Relaxed structures: R-3m RbTmO2(10-14) on P2/c InNbO4(110)

3 cells of RbTmO2(10-14) on 2 of InNbO4(110), with [20-2-1] along [1-10]; the film is strained by +1.1% and −0.4% in the plane and +0.0% along its normal. The learned potential PET-MAD placed the film on the substrate, for up to three pairs of terminations. DFT then relaxed up to 6 Å on each side of the interface, with the rest of the substrate held and the rest of the film rigid, and the same atoms of each slab alone.

The interface (20 In, 20 Nb, 128 O, 24 Rb and 24 Tm atoms), relaxed in r2SCAN+rVV10:
216
Lattice="-0.0866 7.5468 0 -10.2926 0 0 0 0 53.76" pbc="T T F"
O -9.011 1.048 7.388
O -3.864 1.048 7.388
O -8.536 4.556 7.445
O -3.389 4.556 7.445
In -8.753 6.582 8.018
In -3.607 6.582 8.018
Nb -9.021 2.817 8.098
Nb -3.875 2.817 8.098
O -5.59 3.191 8.5
O -0.444 3.191 8.5
O -6.895 7.212 8.641
O -1.748 7.212 8.641
O -8.146 2.551 9.729
O -3 2.551 9.729
O -9.767 6.237 9.819
O -4.621 6.237 9.819
In -6.312 3.42 10.437
In -1.166 3.42 10.437
Nb -6.291 7.186 10.362
Nb -1.145 7.186 10.362
O -5.476 1.367 10.619
O -0.329 1.367 10.619
O -7.24 5.285 10.644
O -2.094 5.285 10.644
O -7.852 0.002 11.434
O -2.705 0.002 11.434
O -9.665 3.933 11.5
O -4.519 3.933 11.5
In -8.863 1.82 11.725
In -3.717 1.82 11.725
Nb -8.872 5.631 11.711
Nb -3.726 5.631 11.711
O -5.344 6.615 12.229
O -0.197 6.615 12.229
O -7.101 2.847 12.393
O -1.954 2.847 12.393
O -8.119 5.521 13.433
O -2.973 5.521 13.433
O -9.83 1.754 13.586
O -4.684 1.754 13.586
Nb -6.303 2.767 14.101
Nb -1.157 2.767 14.101
In -6.346 6.555 14.088
In -1.2 6.555 14.088
O -7.257 0.854 14.34
O -2.11 0.854 14.34
O -5.546 4.478 14.307
O -0.4 4.478 14.307
O -7.922 3.097 15.188
O -2.776 3.097 15.188
O -9.719 7.02 15.221
O -4.573 7.02 15.221
Nb -8.876 1.184 15.428
Nb -3.73 1.184 15.428
In -8.919 4.943 15.44
In -3.773 4.943 15.44
O -5.349 2.197 15.943
O -0.203 2.197 15.943
O -7.146 5.977 16.096
O -2 5.977 16.096
O -8.119 1.089 17.148
O -2.973 1.089 17.148
O -9.916 4.869 17.301
O -4.77 4.869 17.301
In -6.346 2.123 17.804
In -1.2 2.123 17.804
Nb -6.389 5.882 17.816
Nb -1.243 5.882 17.816
O -5.546 0.046 18.023
O -0.4 0.046 18.023
O -7.343 3.969 18.056
O -2.197 3.969 18.056
O -9.719 2.589 18.937
O -4.573 2.589 18.937
O -8.009 6.212 18.904
O -2.863 6.212 18.904
Nb -8.963 4.299 19.143
Nb -3.816 4.299 19.143
In -8.919 0.511 19.156
In -3.773 0.511 19.156
O -5.436 5.312 19.658
O -0.29 5.312 19.658
O -7.146 1.545 19.811
O -2 1.545 19.811
O -8.131 4.224 20.813
O -3.079 4.221 20.861
O -9.935 0.447 21.023
O -4.778 0.4 21.063
Nb -6.376 1.398 21.524
Nb -1.274 1.408 21.55
In -6.346 5.283 21.521
In -1.306 5.254 21.495
O -0.5 3.131 21.712
O -5.597 3.102 21.762
O -7.413 7.067 21.81
O -2.29 7.085 21.819
O -8.003 1.75 22.607
O -2.9 1.788 22.625
O -9.839 5.703 22.634
In -8.969 3.603 22.691
O -4.636 5.711 22.783
In -3.865 3.632 22.886
Nb -9.067 7.418 22.889
Nb -3.859 7.453 23.036
O -7.184 4.553 23.36
O -2.059 4.57 23.448
O -0.316 0.873 23.452
O -5.461 0.814 23.558
O -8.468 7.356 24.622
O -9.602 3.789 24.658
O -3.023 7.438 24.651
O -4.685 3.623 24.86
Nb -6.437 4.179 25.014
Nb -1.025 4.268 24.976
In -6.578 0.564 25.348
In -1.02 0.572 25.455
O -7.351 2.676 25.655
O -6.437 5.871 25.747
O -1.684 2.73 25.801
O -0.972 5.92 25.81
Rb -4.163 5.993 26.995
O -10.112 0.936 27.165
Rb -8.624 6.001 27.243
O -6.375 0.832 27.384
Tm -8.178 2.394 27.82
O -2.992 0.87 27.852
Tm -4.66 2.279 28.02
Tm -1.39 2.323 28.046
O -9.889 3.695 28.243
O -6.449 3.673 28.19
O -3.048 3.738 28.318
Rb -1.366 6.053 28.317
O -8.162 2.211 30.03
Rb -6.463 7.28 30.03
O -4.767 2.237 30.15
O -1.287 2.24 30.242
Tm -6.467 3.74 30.425
Tm -9.868 3.701 30.483
Tm -3.045 3.738 30.528
Rb -9.829 7.458 30.507
Rb -3.17 7.496 30.501
O -8.19 5.149 30.743
O -4.748 5.141 30.766
O -1.302 5.141 30.786
O -9.889 3.747 32.738
O -6.459 3.747 32.738
O -3.028 3.747 32.738
Rb -8.137 1.438 32.995
Rb -4.706 1.438 32.995
Rb -1.275 1.438 32.995
Tm -8.18 5.211 32.995
Tm -4.749 5.211 32.995
Tm -1.318 5.211 32.995
O -9.902 6.675 33.252
O -6.471 6.675 33.252
O -3.04 6.675 33.252
O -8.192 5.275 35.258
O -4.761 5.275 35.258
O -1.33 5.275 35.258
Rb -9.87 2.966 35.514
Rb -6.439 2.966 35.514
Rb -3.008 2.966 35.514
Tm -9.913 6.74 35.514
Tm -6.482 6.74 35.514
Tm -3.051 6.74 35.514
O -8.117 0.657 35.771
O -4.686 0.657 35.771
O -1.255 0.657 35.771
O -9.925 6.804 37.777
O -6.494 6.804 37.777
O -3.063 6.804 37.777
Tm -8.129 0.722 38.033
Tm -4.698 0.722 38.033
Tm -1.267 0.722 38.033
Rb -8.172 4.495 38.033
Rb -4.741 4.495 38.033
Rb -1.31 4.495 38.033
O -9.85 2.186 38.29
O -6.419 2.186 38.29
O -2.988 2.186 38.29
O -8.14 0.786 40.296
O -4.709 0.786 40.296
O -1.278 0.786 40.296
Tm -9.861 2.25 40.553
Tm -6.431 2.25 40.553
Tm -3 2.25 40.553
Rb -9.905 6.024 40.553
Rb -6.474 6.024 40.553
Rb -3.043 6.024 40.553
O -8.152 3.715 40.809
O -4.721 3.715 40.809
O -1.29 3.715 40.809
O -9.861 2.298 42.872
O -6.431 2.298 42.872
O -3 2.298 42.872
Rb -8.117 0.088 43.159
Rb -4.686 0.088 43.159
Rb -1.255 0.088 43.159
Tm -8.151 3.744 43.16
Tm -4.721 3.744 43.16
Tm -1.29 3.744 43.16
O -9.871 5.291 43.368
O -6.441 5.291 43.368
O -3.01 5.291 43.368
O -8.152 3.894 45.44
O -4.721 3.894 45.44
O -1.291 3.894 45.44
Tm -9.874 5.46 45.549
Tm -6.444 5.46 45.549
Tm -3.013 5.46 45.549
O -8.158 6.852 45.824
O -4.727 6.852 45.824
O -1.296 6.852 45.824
Rb -9.839 1.638 46.138
Rb -6.409 1.638 46.138
Rb -2.978 1.638 46.138

The strained slab of R-3m RbTmO2(10-14) alone (48 O, 24 Rb and 24 Tm atoms), relaxed in r2SCAN+rVV10:
96
Lattice="-0.0866 7.5468 0 -10.2926 0 0 0 0 32" pbc="T T F"
Rb -8.237 5.827 6.829
Rb -4.806 5.827 6.83
Rb -1.375 5.827 6.828
O -9.918 0.687 7.088
O -6.487 0.687 7.088
O -3.056 0.687 7.088
Tm -8.203 2.038 7.368
Tm -4.772 2.038 7.368
Tm -1.341 2.038 7.368
O -9.924 3.559 7.458
O -6.493 3.559 7.458
O -3.062 3.559 7.458
O -8.205 2.198 9.483
O -4.774 2.198 9.483
O -1.343 2.198 9.483
Tm -9.926 3.706 9.7
Tm -6.495 3.705 9.7
Tm -3.064 3.705 9.7
Rb -9.961 7.365 9.697
Rb -6.53 7.365 9.697
Rb -3.099 7.365 9.697
O -8.215 5.124 9.955
O -4.784 5.124 9.955
O -1.353 5.124 9.955
O -9.926 3.727 11.966
O -6.495 3.727 11.966
O -3.064 3.727 11.966
Rb -8.174 1.418 12.223
Rb -4.743 1.418 12.223
Rb -1.312 1.418 12.223
Tm -8.217 5.192 12.223
Tm -4.786 5.192 12.223
Tm -1.355 5.192 12.223
O -9.938 6.656 12.48
O -6.507 6.656 12.48
O -3.076 6.656 12.48
O -8.228 5.256 14.485
O -4.797 5.256 14.485
O -1.367 5.256 14.485
Rb -9.906 2.947 14.742
Rb -6.476 2.947 14.742
Rb -3.045 2.947 14.742
Tm -9.95 6.72 14.742
Tm -6.519 6.72 14.742
Tm -3.088 6.72 14.742
O -8.154 0.638 14.999
O -4.723 0.638 14.999
O -1.292 0.638 14.999
O -9.961 6.785 17.004
O -6.53 6.785 17.004
O -3.099 6.785 17.004
Tm -8.165 0.702 17.261
Tm -4.734 0.702 17.261
Tm -1.303 0.702 17.261
Rb -8.209 4.476 17.261
Rb -4.778 4.476 17.261
Rb -1.347 4.476 17.261
O -9.887 2.167 17.518
O -6.456 2.167 17.518
O -3.025 2.167 17.518
O -8.177 0.766 19.524
O -4.746 0.766 19.524
O -1.315 0.766 19.524
Tm -9.898 2.231 19.78
Tm -6.467 2.231 19.78
Tm -3.036 2.231 19.78
Rb -9.942 6.004 19.78
Rb -6.511 6.004 19.78
Rb -3.08 6.004 19.78
O -8.189 3.695 20.037
O -4.758 3.695 20.037
O -1.327 3.695 20.037
O -9.898 2.279 22.099
O -6.467 2.279 22.099
O -3.036 2.279 22.099
Rb -8.153 0.069 22.387
Rb -4.722 0.069 22.387
Rb -1.292 0.069 22.387
Tm -8.188 3.725 22.387
Tm -4.757 3.725 22.387
Tm -1.326 3.725 22.387
O -9.908 5.271 22.596
O -6.477 5.271 22.596
O -3.046 5.271 22.596
O -8.189 3.874 24.668
O -4.758 3.874 24.668
O -1.327 3.874 24.668
Tm -9.911 5.441 24.777
Tm -6.48 5.441 24.777
Tm -3.049 5.441 24.777
O -8.195 6.832 25.052
O -4.764 6.832 25.052
O -1.333 6.832 25.052
Rb -9.876 1.619 25.365
Rb -6.445 1.619 25.365
Rb -3.014 1.619 25.365
